Relaxed surfaces of Fe7Ni2 (P-3m1)

Miller indices refer to the conventional cell with roughly a = 4.0 Å, c = 7.4 Å. A slab's termination, or an adsorbate's site, needn't be the most stable one. Unless it was free, the lattice is the bulk crystal's, which may come from another functional.

A (01-13) slab (35 Fe and 10 Ni atoms, net moment 103.3 μB), relaxed in RPBE:
45
Lattice="4.0888 0 0 -2.0444 13.0006 0 0 0 22.316" pbc="T T F"
Fe 0 1.413 7.075
Fe 2.044 2.912 7.104
Fe 0 4.326 7.11
Fe 2.044 5.809 7.085
Fe 2.044 8.661 7.065
Fe 0 10.11 7.132
Fe 2.044 11.561 7.086
Ni 2.044 0.005 7.181
Ni 0 7.226 7.178
Fe 0 0.004 9.115
Fe 2.044 1.463 9.114
Ni 0 2.872 9.105
Fe 2.044 4.344 9.093
Fe 0 5.77 9.12
Fe 2.044 7.235 9.113
Fe 0 8.678 9.125
Ni 2.044 10.112 9.109
Fe 0 11.552 9.112
Ni 2.044 0.003 11.149
Fe 0 7.228 11.147
Fe 0 1.456 11.161
Fe 2.044 2.893 11.158
Fe 0 4.331 11.155
Ni 2.044 5.784 11.167
Fe 2.044 8.669 11.161
Fe 0 10.119 11.155
Fe 2.044 11.559 11.169
Fe 0 0.017 13.197
Fe 2.044 1.443 13.223
Ni 0 2.914 13.211
Fe 2.044 4.324 13.202
Fe 0 5.782 13.201
Fe 2.044 7.235 13.204
Ni 0 8.676 13.207
Fe 2.044 10.109 13.191
Fe 0 11.553 13.203
Ni 2.044 5.782 15.135
Ni 2.044 11.562 15.138
Fe 0 1.461 15.206
Fe 2.044 2.875 15.212
Fe 0 4.374 15.241
Fe 0 7.227 15.23
Fe 2.044 8.678 15.184
Fe 0 12.978 15.231
Fe 0 10.127 15.251

A (01-13) slab with O added as an adsorbate (70 Fe, 20 Ni and 1 O atoms, net moment 205.5 μB), relaxed in RPBE with the first 54 atoms held:
91
Lattice="8.1776 0 0 -2.0444 13.0006 0 0 0 22.316" pbc="T T F"
Fe 0 1.413 5.825
Fe 4.089 1.413 5.825
Fe 2.044 5.809 5.835
Fe 6.133 5.809 5.835
Fe 2.044 8.661 5.815
Fe 6.133 8.661 5.815
Fe 2.044 11.561 5.836
Fe 6.133 11.561 5.836
Ni 2.044 0.005 5.931
Ni 6.133 0.005 5.931
Fe 2.044 2.912 5.854
Fe 6.133 2.912 5.854
Fe 0 4.326 5.86
Fe 4.089 4.326 5.86
Ni 0 7.226 5.928
Ni 4.089 7.226 5.928
Fe 0 10.11 5.882
Fe 4.089 10.11 5.882
Fe 2.044 4.344 7.843
Fe 6.133 4.344 7.843
Fe 0 0.004 7.865
Fe 4.089 0.004 7.865
Fe 2.044 1.463 7.864
Fe 6.133 1.463 7.864
Ni 0 2.872 7.855
Ni 4.089 2.872 7.855
Fe 0 5.77 7.87
Fe 4.089 5.77 7.87
Fe 2.044 7.235 7.863
Fe 6.133 7.235 7.863
Fe 0 8.678 7.875
Fe 4.089 8.678 7.875
Ni 2.044 10.112 7.859
Ni 6.133 10.112 7.859
Fe 0 11.552 7.862
Fe 4.089 11.552 7.862
Ni 2.044 0.003 9.899
Ni 6.133 0.003 9.899
Fe 0 1.456 9.911
Fe 4.089 1.456 9.911
Fe 2.044 2.893 9.908
Fe 6.133 2.893 9.908
Fe 0 4.331 9.905
Fe 4.089 4.331 9.905
Ni 2.044 5.784 9.917
Ni 6.133 5.784 9.917
Fe 0 7.228 9.897
Fe 4.089 7.228 9.897
Fe 2.044 8.669 9.911
Fe 6.133 8.669 9.911
Fe 0 10.119 9.905
Fe 4.089 10.119 9.905
Fe 2.044 11.559 9.919
Fe 6.133 11.559 9.919
Fe -0.001 0.022 11.935
Fe 4.085 0.02 11.939
Fe 2.041 4.321 11.947
Fe 6.133 4.317 11.937
Ni 0 8.672 11.944
Fe 2.039 10.111 11.942
Fe 6.13 10.111 11.948
Fe 2.042 1.445 11.965
Fe 6.128 1.443 11.97
Ni -0.003 2.913 11.957
Ni 4.086 2.92 11.961
Fe 0 5.781 11.96
Fe 4.086 5.781 11.952
Fe 2.04 7.233 11.951
Fe 6.137 7.234 11.967
Ni 4.095 8.674 11.966
Fe 0 11.55 11.958
Fe 4.086 11.554 11.952
Fe 4.083 1.466 13.949
Ni 6.117 5.739 13.866
Ni 2.029 5.77 13.876
Fe 2.072 8.673 13.923
Ni 2.024 11.576 13.88
Ni 6.114 11.595 13.871
Fe -0.01 1.465 13.951
Fe 2.04 2.861 13.958
Fe 6.123 2.874 13.953
Fe -0.003 4.351 13.981
Fe 4.075 4.364 14
Fe 4.072 7.211 13.981
Fe 6.081 8.686 13.969
Fe 4.064 10.143 14
Fe -0.007 12.996 13.968
Fe 4.075 12.987 13.982
Fe -0.014 7.162 14.052
Fe -0.016 10.185 14.069
O -0.523 8.668 15.104

A (01-13) slab with O added as an adsorbate (70 Fe, 20 Ni and 1 O atoms, net moment 205.5 μB), relaxed in RPBE with the first 54 atoms held:
91
Lattice="8.1776 0 0 -2.0444 13.0006 0 0 0 22.316" pbc="T T F"
Fe 0 1.413 5.825
Fe 4.089 1.413 5.825
Fe 2.044 5.809 5.835
Fe 6.133 5.809 5.835
Fe 2.044 8.661 5.815
Fe 6.133 8.661 5.815
Fe 2.044 11.561 5.836
Fe 6.133 11.561 5.836
Ni 2.044 0.005 5.931
Ni 6.133 0.005 5.931
Fe 2.044 2.912 5.854
Fe 6.133 2.912 5.854
Fe 0 4.326 5.86
Fe 4.089 4.326 5.86
Ni 0 7.226 5.928
Ni 4.089 7.226 5.928
Fe 0 10.11 5.882
Fe 4.089 10.11 5.882
Fe 2.044 4.344 7.843
Fe 6.133 4.344 7.843
Fe 0 0.004 7.865
Fe 4.089 0.004 7.865
Fe 2.044 1.463 7.864
Fe 6.133 1.463 7.864
Ni 0 2.872 7.855
Ni 4.089 2.872 7.855
Fe 0 5.77 7.87
Fe 4.089 5.77 7.87
Fe 2.044 7.235 7.863
Fe 6.133 7.235 7.863
Fe 0 8.678 7.875
Fe 4.089 8.678 7.875
Ni 2.044 10.112 7.859
Ni 6.133 10.112 7.859
Fe 0 11.552 7.862
Fe 4.089 11.552 7.862
Ni 2.044 0.003 9.899
Ni 6.133 0.003 9.899
Fe 0 1.456 9.911
Fe 4.089 1.456 9.911
Fe 2.044 2.893 9.908
Fe 6.133 2.893 9.908
Fe 0 4.331 9.905
Fe 4.089 4.331 9.905
Ni 2.044 5.784 9.917
Ni 6.133 5.784 9.917
Fe 0 7.228 9.897
Fe 4.089 7.228 9.897
Fe 2.044 8.669 9.911
Fe 6.133 8.669 9.911
Fe 0 10.119 9.905
Fe 4.089 10.119 9.905
Fe 2.044 11.559 9.919
Fe 6.133 11.559 9.919
Fe 4.084 0.018 11.941
Fe 6.129 4.327 11.945
Fe -0.001 5.783 11.944
Fe 4.082 5.782 11.948
Fe 2.042 7.237 11.95
Fe 6.127 7.235 11.949
Fe 2.04 10.107 11.937
Fe 6.133 10.103 11.929
Fe 0 0.022 11.959
Fe 2.045 1.447 11.961
Fe 6.14 1.443 11.983
Ni -0.002 2.902 11.971
Ni 4.08 2.917 11.972
Fe 2.043 4.321 11.95
Ni -0.004 8.671 11.954
Ni 4.085 8.678 11.958
Fe -0.001 11.555 11.961
Fe 4.087 11.55 11.951
Fe 6.101 2.895 13.947
Ni 2.037 5.774 13.873
Ni 6.117 5.791 13.879
Fe 2.039 8.664 13.927
Fe 6.122 8.674 13.923
Ni 6.12 11.522 13.868
Ni 2.025 11.555 13.875
Fe 4.116 1.445 13.961
Fe -0.059 1.474 14.04
Fe 2.018 2.885 14.013
Fe -0.022 4.392 13.963
Fe 4.075 4.388 13.995
Fe -0.009 7.228 13.978
Fe 4.08 7.225 13.98
Fe -0.002 10.113 13.989
Fe 4.073 10.12 14.008
Fe -0.02 12.951 14.047
Fe 4.072 12.966 13.974
O 1.536 1.433 15.14

A (01-13) slab (70 Fe and 20 Ni atoms, net moment 205.4 μB), relaxed in RPBE with the first 54 atoms held:
90
Lattice="8.1776 0 0 -2.0444 13.0006 0 0 0 22.316" pbc="T T F"
Fe 0 1.413 5.825
Fe 4.089 1.413 5.825
Fe 2.044 5.809 5.835
Fe 6.133 5.809 5.835
Fe 2.044 8.661 5.815
Fe 6.133 8.661 5.815
Fe 2.044 11.561 5.836
Fe 6.133 11.561 5.836
Ni 2.044 0.005 5.931
Ni 6.133 0.005 5.931
Fe 2.044 2.912 5.854
Fe 6.133 2.912 5.854
Fe 0 4.326 5.86
Fe 4.089 4.326 5.86
Ni 0 7.226 5.928
Ni 4.089 7.226 5.928
Fe 0 10.11 5.882
Fe 4.089 10.11 5.882
Fe 2.044 4.344 7.843
Fe 6.133 4.344 7.843
Fe 0 0.004 7.865
Fe 4.089 0.004 7.865
Fe 2.044 1.463 7.864
Fe 6.133 1.463 7.864
Ni 0 2.872 7.855
Ni 4.089 2.872 7.855
Fe 0 5.77 7.87
Fe 4.089 5.77 7.87
Fe 2.044 7.235 7.863
Fe 6.133 7.235 7.863
Fe 0 8.678 7.875
Fe 4.089 8.678 7.875
Ni 2.044 10.112 7.859
Ni 6.133 10.112 7.859
Fe 0 11.552 7.862
Fe 4.089 11.552 7.862
Ni 2.044 0.003 9.899
Ni 6.133 0.003 9.899
Fe 0 1.456 9.911
Fe 4.089 1.456 9.911
Fe 2.044 2.893 9.908
Fe 6.133 2.893 9.908
Fe 0 4.331 9.905
Fe 4.089 4.331 9.905
Ni 2.044 5.784 9.917
Ni 6.133 5.784 9.917
Fe 0 7.228 9.897
Fe 4.089 7.228 9.897
Fe 2.044 8.669 9.911
Fe 6.133 8.669 9.911
Fe 0 10.119 9.905
Fe 4.089 10.119 9.905
Fe 2.044 11.559 9.919
Fe 6.133 11.559 9.919
Fe -0.001 0.018 11.944
Fe 4.087 0.018 11.944
Fe 2.044 10.108 11.94
Fe 6.132 10.108 11.94
Fe 2.043 1.443 11.972
Fe 6.132 1.443 11.973
Ni -0.001 2.915 11.962
Ni 4.088 2.916 11.962
Fe 2.043 4.323 11.951
Fe 6.132 4.323 11.951
Fe -0.001 5.782 11.952
Fe 4.088 5.782 11.951
Fe 2.044 7.236 11.954
Fe 6.132 7.236 11.955
Ni -0.001 8.675 11.957
Ni 4.088 8.675 11.957
Fe -0.001 11.552 11.954
Fe 4.088 11.552 11.953
Ni 2.044 5.78 13.882
Ni 6.13 5.78 13.882
Fe 2.042 8.677 13.93
Fe 6.131 8.677 13.932
Ni 2.043 11.563 13.884
Ni 6.129 11.563 13.884
Fe -0.003 1.46 13.954
Fe 4.087 1.46 13.953
Fe 2.042 2.873 13.958
Fe 6.131 2.875 13.958
Fe -0.002 4.371 13.992
Fe 4.086 4.371 13.993
Fe -0.002 7.222 13.982
Fe 4.086 7.225 13.98
Fe -0.002 10.13 14.002
Fe 4.086 10.128 14
Fe -0.002 12.98 13.979
Fe 4.086 12.979 13.98

A (01-13) slab with O2H added as an adsorbate (70 Fe, 1 H, 20 Ni and 2 O atoms, net moment 205.5 μB), relaxed in RPBE with the first 54 atoms held:
93
Lattice="8.1776 0 0 -2.0444 13.0006 0 0 0 22.316" pbc="T T F"
Fe 0 1.413 5.825
Fe 4.089 1.413 5.825
Fe 2.044 5.809 5.835
Fe 6.133 5.809 5.835
Fe 2.044 8.661 5.815
Fe 6.133 8.661 5.815
Fe 2.044 11.561 5.836
Fe 6.133 11.561 5.836
Ni 2.044 0.005 5.931
Ni 6.133 0.005 5.931
Fe 2.044 2.912 5.854
Fe 6.133 2.912 5.854
Fe 0 4.326 5.86
Fe 4.089 4.326 5.86
Ni 0 7.226 5.928
Ni 4.089 7.226 5.928
Fe 0 10.11 5.882
Fe 4.089 10.11 5.882
Fe 2.044 4.344 7.843
Fe 6.133 4.344 7.843
Fe 0 0.004 7.865
Fe 4.089 0.004 7.865
Fe 2.044 1.463 7.864
Fe 6.133 1.463 7.864
Ni 0 2.872 7.855
Ni 4.089 2.872 7.855
Fe 0 5.77 7.87
Fe 4.089 5.77 7.87
Fe 2.044 7.235 7.863
Fe 6.133 7.235 7.863
Fe 0 8.678 7.875
Fe 4.089 8.678 7.875
Ni 2.044 10.112 7.859
Ni 6.133 10.112 7.859
Fe 0 11.552 7.862
Fe 4.089 11.552 7.862
Ni 2.044 0.003 9.899
Ni 6.133 0.003 9.899
Fe 0 1.456 9.911
Fe 4.089 1.456 9.911
Fe 2.044 2.893 9.908
Fe 6.133 2.893 9.908
Fe 0 4.331 9.905
Fe 4.089 4.331 9.905
Ni 2.044 5.784 9.917
Ni 6.133 5.784 9.917
Fe 0 7.228 9.897
Fe 4.089 7.228 9.897
Fe 2.044 8.669 9.911
Fe 6.133 8.669 9.911
Fe 0 10.119 9.905
Fe 4.089 10.119 9.905
Fe 2.044 11.559 9.919
Fe 6.133 11.559 9.919
Fe -0.001 0.022 11.932
Fe 6.133 4.329 11.936
Fe 0.003 5.783 11.944
Fe 4.086 5.781 11.94
Fe 2.047 7.233 11.947
Fe 6.132 7.232 11.946
Ni 0.001 8.663 11.948
Fe 2.049 10.107 11.937
Fe 6.129 10.094 11.926
Fe 4.094 11.546 11.947
Fe 4.087 0.013 11.972
Fe 2.043 1.444 11.994
Fe 6.129 1.438 11.983
Ni 0.011 2.918 11.966
Ni 4.084 2.904 11.961
Fe 2.043 4.321 11.951
Ni 4.094 8.684 11.964
Fe 0.006 11.551 11.964
Ni 6.192 11.543 13.843
Fe -0.061 1.447 13.926
Fe 6.149 2.903 13.934
Ni 2.043 5.779 13.882
Ni 6.139 5.785 13.878
Fe 2.043 8.632 13.904
Fe 6.123 8.653 13.919
Ni 1.961 11.499 13.945
Fe 4.138 1.509 13.985
Fe 2.039 2.945 14.034
Fe 0 4.397 13.989
Fe 4.105 4.401 13.965
Fe -0.01 7.214 13.987
Fe 4.092 7.219 13.974
Fe -0.02 10.063 13.977
Fe -0.022 12.923 14.042
Fe 4.077 12.948 14.041
Fe 4.096 10.113 14.085
O 3.484 11.538 15.142
O 2.561 1.415 15.35
H 2.644 1.415 16.318

A (01-13) slab with H added as an adsorbate (70 Fe, 1 H and 20 Ni atoms, net moment 205.1 μB), relaxed in RPBE with the first 54 atoms held:
91
Lattice="8.1776 0 0 -2.0444 13.0006 0 0 0 22.316" pbc="T T F"
Fe 0 1.413 5.825
Fe 4.089 1.413 5.825
Fe 2.044 5.809 5.835
Fe 6.133 5.809 5.835
Fe 2.044 8.661 5.815
Fe 6.133 8.661 5.815
Fe 2.044 11.561 5.836
Fe 6.133 11.561 5.836
Ni 2.044 0.005 5.931
Ni 6.133 0.005 5.931
Fe 2.044 2.912 5.854
Fe 6.133 2.912 5.854
Fe 0 4.326 5.86
Fe 4.089 4.326 5.86
Ni 0 7.226 5.928
Ni 4.089 7.226 5.928
Fe 0 10.11 5.882
Fe 4.089 10.11 5.882
Fe 2.044 4.344 7.843
Fe 6.133 4.344 7.843
Fe 0 0.004 7.865
Fe 4.089 0.004 7.865
Fe 2.044 1.463 7.864
Fe 6.133 1.463 7.864
Ni 0 2.872 7.855
Ni 4.089 2.872 7.855
Fe 0 5.77 7.87
Fe 4.089 5.77 7.87
Fe 2.044 7.235 7.863
Fe 6.133 7.235 7.863
Fe 0 8.678 7.875
Fe 4.089 8.678 7.875
Ni 2.044 10.112 7.859
Ni 6.133 10.112 7.859
Fe 0 11.552 7.862
Fe 4.089 11.552 7.862
Ni 2.044 0.003 9.899
Ni 6.133 0.003 9.899
Fe 0 1.456 9.911
Fe 4.089 1.456 9.911
Fe 2.044 2.893 9.908
Fe 6.133 2.893 9.908
Fe 0 4.331 9.905
Fe 4.089 4.331 9.905
Ni 2.044 5.784 9.917
Ni 6.133 5.784 9.917
Fe 0 7.228 9.897
Fe 4.089 7.228 9.897
Fe 2.044 8.669 9.911
Fe 6.133 8.669 9.911
Fe 0 10.119 9.905
Fe 4.089 10.119 9.905
Fe 2.044 11.559 9.919
Fe 6.133 11.559 9.919
Fe 0.002 0.017 11.943
Fe 4.086 0.016 11.944
Fe 6.132 7.235 11.948
Ni 0.001 8.67 11.939
Fe 2.045 10.107 11.941
Fe 6.136 10.109 11.937
Fe 2.044 1.442 11.974
Fe 6.133 1.442 11.972
Ni 0 2.918 11.962
Ni 4.089 2.917 11.961
Fe 2.043 4.325 11.95
Fe 6.135 4.324 11.95
Fe 0.001 5.79 11.96
Fe 4.09 5.783 11.952
Fe 2.046 7.238 11.954
Ni 4.097 8.675 11.965
Fe 0.001 11.54 11.962
Fe 4.09 11.552 11.953
Ni 2.047 5.785 13.879
Ni 6.125 5.779 13.878
Fe 2.064 8.678 13.931
Fe 6.146 8.676 13.93
Ni 2.048 11.56 13.883
Ni 6.125 11.568 13.883
Fe 0.002 1.461 13.951
Fe 4.087 1.462 13.951
Fe 2.043 2.876 13.955
Fe 6.133 2.873 13.955
Fe 0 4.379 13.992
Fe 4.087 4.369 13.995
Fe 0.003 7.222 14
Fe 4.093 7.221 13.984
Fe 0.002 10.138 14.028
Fe 4.094 10.13 14.002
Fe 0.001 12.973 13.98
Fe 4.087 12.983 13.981
H -0.553 8.678 14.945

A (01-13) slab with H added as an adsorbate (70 Fe, 1 H and 20 Ni atoms, net moment 205.2 μB), relaxed in RPBE with the first 54 atoms held:
91
Lattice="8.1776 0 0 -2.0444 13.0006 0 0 0 22.316" pbc="T T F"
Fe 0 1.413 5.825
Fe 4.089 1.413 5.825
Fe 2.044 5.809 5.835
Fe 6.133 5.809 5.835
Fe 2.044 8.661 5.815
Fe 6.133 8.661 5.815
Fe 2.044 11.561 5.836
Fe 6.133 11.561 5.836
Ni 2.044 0.005 5.931
Ni 6.133 0.005 5.931
Fe 2.044 2.912 5.854
Fe 6.133 2.912 5.854
Fe 0 4.326 5.86
Fe 4.089 4.326 5.86
Ni 0 7.226 5.928
Ni 4.089 7.226 5.928
Fe 0 10.11 5.882
Fe 4.089 10.11 5.882
Fe 2.044 4.344 7.843
Fe 6.133 4.344 7.843
Fe 0 0.004 7.865
Fe 4.089 0.004 7.865
Fe 2.044 1.463 7.864
Fe 6.133 1.463 7.864
Ni 0 2.872 7.855
Ni 4.089 2.872 7.855
Fe 0 5.77 7.87
Fe 4.089 5.77 7.87
Fe 2.044 7.235 7.863
Fe 6.133 7.235 7.863
Fe 0 8.678 7.875
Fe 4.089 8.678 7.875
Ni 2.044 10.112 7.859
Ni 6.133 10.112 7.859
Fe 0 11.552 7.862
Fe 4.089 11.552 7.862
Ni 2.044 0.003 9.899
Ni 6.133 0.003 9.899
Fe 0 1.456 9.911
Fe 4.089 1.456 9.911
Fe 2.044 2.893 9.908
Fe 6.133 2.893 9.908
Fe 0 4.331 9.905
Fe 4.089 4.331 9.905
Ni 2.044 5.784 9.917
Ni 6.133 5.784 9.917
Fe 0 7.228 9.897
Fe 4.089 7.228 9.897
Fe 2.044 8.669 9.911
Fe 6.133 8.669 9.911
Fe 0 10.119 9.905
Fe 4.089 10.119 9.905
Fe 2.044 11.559 9.919
Fe 6.133 11.559 9.919
Fe -0.001 0.015 11.94
Fe 4.093 0.02 11.94
Fe 2.047 10.107 11.938
Fe 6.132 10.112 11.937
Fe 0.001 11.554 11.943
Fe 2.044 1.436 11.979
Fe 6.135 1.445 11.973
Ni 0.001 2.915 11.962
Ni 4.088 2.916 11.958
Fe 2.045 4.323 11.951
Fe 6.133 4.323 11.952
Fe 0.001 5.782 11.952
Fe 4.089 5.782 11.952
Fe 2.042 7.238 11.952
Fe 6.136 7.235 11.953
Ni -0.004 8.682 11.961
Ni 4.091 8.67 11.956
Fe 4.077 11.551 11.968
Fe 0.01 1.456 13.949
Fe 4.09 1.468 13.946
Ni 2.046 5.781 13.881
Ni 6.136 5.782 13.881
Fe 2.047 8.668 13.923
Fe 6.14 8.681 13.925
Ni 2.064 11.567 13.925
Ni 6.112 11.561 13.884
Fe 2.047 2.876 13.956
Fe 6.136 2.875 13.963
Fe 0.001 4.374 13.993
Fe 4.092 4.372 13.992
Fe 0.002 7.226 13.98
Fe 4.093 7.223 13.984
Fe -0.001 10.132 14.001
Fe 4.096 10.114 13.996
Fe -0.004 12.975 13.985
Fe 4.098 12.992 13.98
H 0.729 11.56 14.946

A (01-13) slab (35 Fe and 10 Ni atoms, net moment 107.6 μB), relaxed in r2SCAN:
45
Lattice="4.0346 0 0 -2.0173 12.8366 0 0 0 22.2267" pbc="T T F"
Fe 0 1.389 7.072
Fe 2.017 2.902 7.075
Fe 0 4.28 7.102
Fe 2.017 5.771 7.063
Fe 2.017 8.556 7.061
Fe 0 9.996 7.123
Fe 2.017 11.441 7.074
Ni 2.017 0.02 7.209
Ni 0 7.148 7.201
Fe 0 0.013 9.098
Fe 2.017 1.453 9.09
Ni 0 2.848 9.087
Fe 2.017 4.292 9.069
Fe 0 5.699 9.094
Fe 2.017 7.135 9.107
Fe 0 8.572 9.103
Ni 2.017 9.993 9.085
Fe 0 11.416 9.092
Ni 2.017 0.01 11.102
Fe 0 1.435 11.114
Fe 2.017 2.853 11.113
Fe 0 4.272 11.113
Ni 2.017 5.697 11.125
Fe 0 7.13 11.102
Fe 2.017 8.564 11.107
Fe 0 9.98 11.12
Fe 2.017 11.413 11.125
Fe 0 0.008 13.133
Ni 0 2.858 13.14
Fe 2.017 4.253 13.137
Fe 0 5.694 13.128
Fe 2.017 7.127 13.135
Ni 0 8.55 13.142
Fe 2.017 9.971 13.124
Fe 0 11.408 13.12
Fe 2.017 1.414 13.158
Ni 2.017 5.687 15.018
Ni 2.017 11.395 15.026
Fe 0 1.427 15.125
Fe 2.017 8.547 15.104
Fe 2.017 2.805 15.152
Fe 0 4.318 15.154
Fe 0 7.102 15.153
Fe 0 9.987 15.166
Fe 0 12.772 15.163

A (01-13) slab with H added as an adsorbate (70 Fe, 1 H and 20 Ni atoms, net moment 216 μB), relaxed in r2SCAN with the first 54 atoms held:
91
Lattice="8.0693 0 0 -2.0173 12.8366 0 0 0 22.2267" pbc="T T F"
Fe 0 1.389 5.822
Fe 4.035 1.389 5.822
Fe 2.017 2.902 5.825
Fe 6.052 2.902 5.825
Fe 2.017 5.771 5.813
Fe 6.052 5.771 5.813
Fe 2.017 8.556 5.811
Fe 6.052 8.556 5.811
Fe 2.017 11.441 5.824
Fe 6.052 11.441 5.824
Fe 0 4.28 5.852
Fe 4.035 4.28 5.852
Fe 0 9.996 5.873
Fe 4.035 9.996 5.873
Ni 2.017 0.02 5.959
Ni 6.052 0.02 5.959
Ni 0 7.148 5.951
Ni 4.035 7.148 5.951
Fe 0 0.013 7.848
Fe 4.035 0.013 7.848
Fe 2.017 1.453 7.84
Fe 6.052 1.453 7.84
Ni 0 2.848 7.837
Ni 4.035 2.848 7.837
Fe 2.017 4.292 7.819
Fe 6.052 4.292 7.819
Fe 0 5.699 7.844
Fe 4.035 5.699 7.844
Ni 2.017 9.993 7.835
Ni 6.052 9.993 7.835
Fe 0 11.416 7.842
Fe 4.035 11.416 7.842
Fe 2.017 7.135 7.857
Fe 6.052 7.135 7.857
Fe 0 8.572 7.853
Fe 4.035 8.572 7.853
Ni 2.017 0.01 9.852
Ni 6.052 0.01 9.852
Fe 0 1.435 9.864
Fe 4.035 1.435 9.864
Fe 2.017 2.853 9.863
Fe 6.052 2.853 9.863
Fe 0 4.272 9.863
Fe 4.035 4.272 9.863
Ni 2.017 5.697 9.875
Ni 6.052 5.697 9.875
Fe 0 7.13 9.852
Fe 4.035 7.13 9.852
Fe 2.017 8.564 9.857
Fe 6.052 8.564 9.857
Fe 0 9.98 9.87
Fe 4.035 9.98 9.87
Fe 2.017 11.413 9.875
Fe 6.052 11.413 9.875
Fe 0.001 0.004 11.884
Fe 4.033 0.002 11.885
Fe 2.017 1.412 11.907
Fe 6.051 1.412 11.906
Ni 0 2.856 11.891
Ni 4.034 2.855 11.889
Fe 2.016 4.253 11.887
Fe 6.054 4.252 11.886
Fe 0 5.7 11.89
Fe 4.035 5.691 11.879
Fe 2.018 7.125 11.888
Fe 6.052 7.125 11.884
Ni 0.003 8.543 11.875
Ni 4.039 8.547 11.901
Fe 2.016 9.967 11.876
Fe 6.054 9.965 11.874
Fe 0.001 11.392 11.881
Fe 4.035 11.407 11.868
Ni 2.019 5.683 13.769
Ni 6.043 5.674 13.768
Ni 2.021 11.39 13.778
Ni 6.042 11.399 13.775
Fe 0.001 1.421 13.876
Fe 4.033 1.422 13.876
Fe 2.016 2.8 13.904
Fe 6.052 2.796 13.905
Fe 0.001 4.312 13.902
Fe 4.032 4.304 13.901
Fe -0.002 7.085 13.928
Fe 4.038 7.089 13.903
Fe 2.028 8.54 13.857
Fe 6.074 8.543 13.861
Fe 4.036 9.987 13.913
Fe 0 12.768 13.911
Fe 4.033 12.777 13.911
Fe -0.002 9.999 13.951
H -0.5 8.534 14.884

A (01-13) slab with H added as an adsorbate (70 Fe, 1 H and 20 Ni atoms, net moment 216 μB), relaxed in r2SCAN with the first 54 atoms held:
91
Lattice="8.0693 0 0 -2.0173 12.8366 0 0 0 22.2267" pbc="T T F"
Fe 0 1.389 5.822
Fe 4.035 1.389 5.822
Fe 2.017 2.902 5.825
Fe 6.052 2.902 5.825
Fe 2.017 5.771 5.813
Fe 6.052 5.771 5.813
Fe 2.017 8.556 5.811
Fe 6.052 8.556 5.811
Fe 2.017 11.441 5.824
Fe 6.052 11.441 5.824
Fe 0 4.28 5.852
Fe 4.035 4.28 5.852
Fe 0 9.996 5.873
Fe 4.035 9.996 5.873
Ni 2.017 0.02 5.959
Ni 6.052 0.02 5.959
Ni 0 7.148 5.951
Ni 4.035 7.148 5.951
Fe 0 0.013 7.848
Fe 4.035 0.013 7.848
Fe 2.017 1.453 7.84
Fe 6.052 1.453 7.84
Ni 0 2.848 7.837
Ni 4.035 2.848 7.837
Fe 2.017 4.292 7.819
Fe 6.052 4.292 7.819
Fe 0 5.699 7.844
Fe 4.035 5.699 7.844
Ni 2.017 9.993 7.835
Ni 6.052 9.993 7.835
Fe 0 11.416 7.842
Fe 4.035 11.416 7.842
Fe 2.017 7.135 7.857
Fe 6.052 7.135 7.857
Fe 0 8.572 7.853
Fe 4.035 8.572 7.853
Ni 2.017 0.01 9.852
Ni 6.052 0.01 9.852
Fe 0 1.435 9.864
Fe 4.035 1.435 9.864
Fe 2.017 2.853 9.863
Fe 6.052 2.853 9.863
Fe 0 4.272 9.863
Fe 4.035 4.272 9.863
Ni 2.017 5.697 9.875
Ni 6.052 5.697 9.875
Fe 0 7.13 9.852
Fe 4.035 7.13 9.852
Fe 2.017 8.564 9.857
Fe 6.052 8.564 9.857
Fe 0 9.98 9.87
Fe 4.035 9.98 9.87
Fe 2.017 11.413 9.875
Fe 6.052 11.413 9.875
Fe 0 0.002 11.881
Fe 4.039 0.006 11.881
Fe 2.017 1.408 11.914
Fe 6.052 1.415 11.906
Ni 0.002 2.855 11.89
Ni 4.033 2.857 11.887
Fe 2.018 4.253 11.885
Fe 6.053 4.251 11.886
Fe 0 5.691 11.879
Fe 4.037 5.691 11.879
Fe 2.017 7.123 11.885
Fe 6.054 7.125 11.886
Ni 4.036 8.545 11.891
Ni -0.001 8.555 11.898
Fe 2.019 9.968 11.872
Fe 6.053 9.971 11.873
Fe 0 11.409 11.861
Fe 4.023 11.406 11.883
Ni 2.019 5.678 13.77
Ni 6.054 5.68 13.769
Fe 2.022 8.531 13.842
Fe 6.056 8.545 13.85
Ni 2.022 11.393 13.824
Ni 6.037 11.394 13.775
Fe 0.007 1.415 13.87
Fe 4.036 1.432 13.869
Fe 2.017 2.8 13.908
Fe 6.057 2.802 13.909
Fe 0.002 4.314 13.902
Fe 4.037 4.309 13.902
Fe 0.002 7.095 13.902
Fe 4.039 7.088 13.904
Fe -0.005 9.979 13.925
Fe 4.041 9.974 13.91
Fe -0.008 12.777 13.924
Fe 4.041 12.781 13.911
H 0.787 11.39 14.904
